Relaxed crystal structures

SrPdSnSb (Cmcm), relaxed in r2SCAN+rVV10:
{"group": "Cmcm", "cell": {"a": 4.568, "b": 19.273, "c": 4.737}, "sites": [["Sr", "4c", 0, 0.1056, 0.25], ["Pd", "4c", 0, 0.3221, 0.25], ["Sn", "4c", 0, 0.7475, 0.25], ["Sb", "4c", 0, 0.4573, 0.25]]}

SrPd6Sn4 (P-6m2), relaxed in r2SCAN+rVV10:
{"group": "P-6m2", "cell": {"a": 7.615, "c": 4.24}, "sites": [["Sr", "1a", 0, 0, 0], ["Pd", "3j", 0.5373, 0.4627, 0], ["Pd", "3k", 0.2053, 0.7947, 0.5], ["Sn", "1c", "1/3", "2/3", 0], ["Sn", "3k", 0.8056, 0.1944, 0.5]]}

SrPd6Sn4 (P-6m2), relaxed in PBEsol:
{"group": "P-6m2", "cell": {"a": 7.603, "c": 4.211}, "sites": [["Sr", "1a", 0, 0, 0], ["Pd", "3j", 0.5375, 0.4625, 0], ["Pd", "3k", 0.2054, 0.7946, 0.5], ["Sn", "1c", "1/3", "2/3", 0], ["Sn", "3k", 0.8064, 0.1936, 0.5]]}

PdInSn2 (Cmce), relaxed in r2SCAN+rVV10:
{"group": "Cmce", "cell": {"a": 17.222, "b": 6.393, "c": 6.448}, "sites": [["Pd", "8d", 0.0871, 0, 0], ["In", "8f", 0, 0.1658, 0.3325], ["Sn", "16g", 0.1692, 0.169, 0.6705]]}

PdInSn2 (P4/mmm), relaxed in r2SCAN+rVV10:
{"group": "P4/mmm", "cell": {"a": 4.497, "c": 4.349}, "sites": [["Pd", "1a", 0, 0, 0], ["In", "1c", 0.5, 0.5, 0], ["Sn", "2e", 0, 0.5, 0.5]]}

PdIn3Sn4 (I4/mmm), relaxed in r2SCAN+rVV10:
{"group": "I4/mmm", "cell": {"a": 6.507, "c": 9.088}, "sites": [["Pd", "2a", 0, 0, 0], ["In", "2b", 0, 0, 0.5], ["In", "4c", 0, 0.5, 0], ["Sn", "8f", 0.25, 0.25, 0.25]]}

PrPd2Sn4 (Cmcm), relaxed in r2SCAN+rVV10:
{"group": "Cmcm", "cell": {"a": 16.385, "b": 6.32, "c": 6.115}, "sites": [["Pr", "4c", 0, 0.2297, 0.25], ["Pd", "8e", 0.1707, 0, 0], ["Sn", "8g", 0.0871, 0.7216, 0.25], ["Sn", "8g", 0.2014, 0.3498, 0.25]]}

PrPd2Sn4 (Pnma), relaxed in r2SCAN+rVV10:
{"group": "Pnma", "cell": {"a": 19.404, "b": 4.489, "c": 7.294}, "sites": [["Pr", "4c", 0.1392, 0.25, -0.0273], ["Pd", "4c", 0.2101, 0.25, 0.509], ["Pd", "4c", 0.961, 0.25, 0.7487], ["Sn", "4c", 0.2972, 0.25, 0.2078], ["Sn", "4c", 0.319, 0.25, 0.7869], ["Sn", "4c", 0.067, 0.25, 0.4873], ["Sn", "4c", 0.9733, 0.25, 0.1357]]}

HfPd15Sn4 (P4/mmm), relaxed in r2SCAN+rVV10:
{"group": "P4/mmm", "cell": {"a": 3.98, "c": 19.904}, "sites": [["Hf", "1a", 0, 0, 0], ["Pd", "1c", 0.5, 0.5, 0], ["Pd", "2e", 0, 0.5, 0.5], ["Pd", "2h", 0.5, 0.5, 0.1989], ["Pd", "2h", 0.5, 0.5, 0.3994], ["Pd", "4i", 0, 0.5, 0.0981], ["Pd", "4i", 0, 0.5, 0.2994], ["Sn", "2g", 0, 0, 0.2006], ["Sn", "2g", 0, 0, 0.4003]]}

SrPd2Sn4 (Cmcm), relaxed in r2SCAN+rVV10:
{"group": "Cmcm", "cell": {"a": 16.552, "b": 6.405, "c": 6.143}, "sites": [["Sr", "4c", 0, 0.2159, 0.25], ["Pd", "8e", 0.1722, 0, 0], ["Sn", "8g", 0.091, 0.7196, 0.25], ["Sn", "8g", 0.2008, 0.349, 0.25]]}
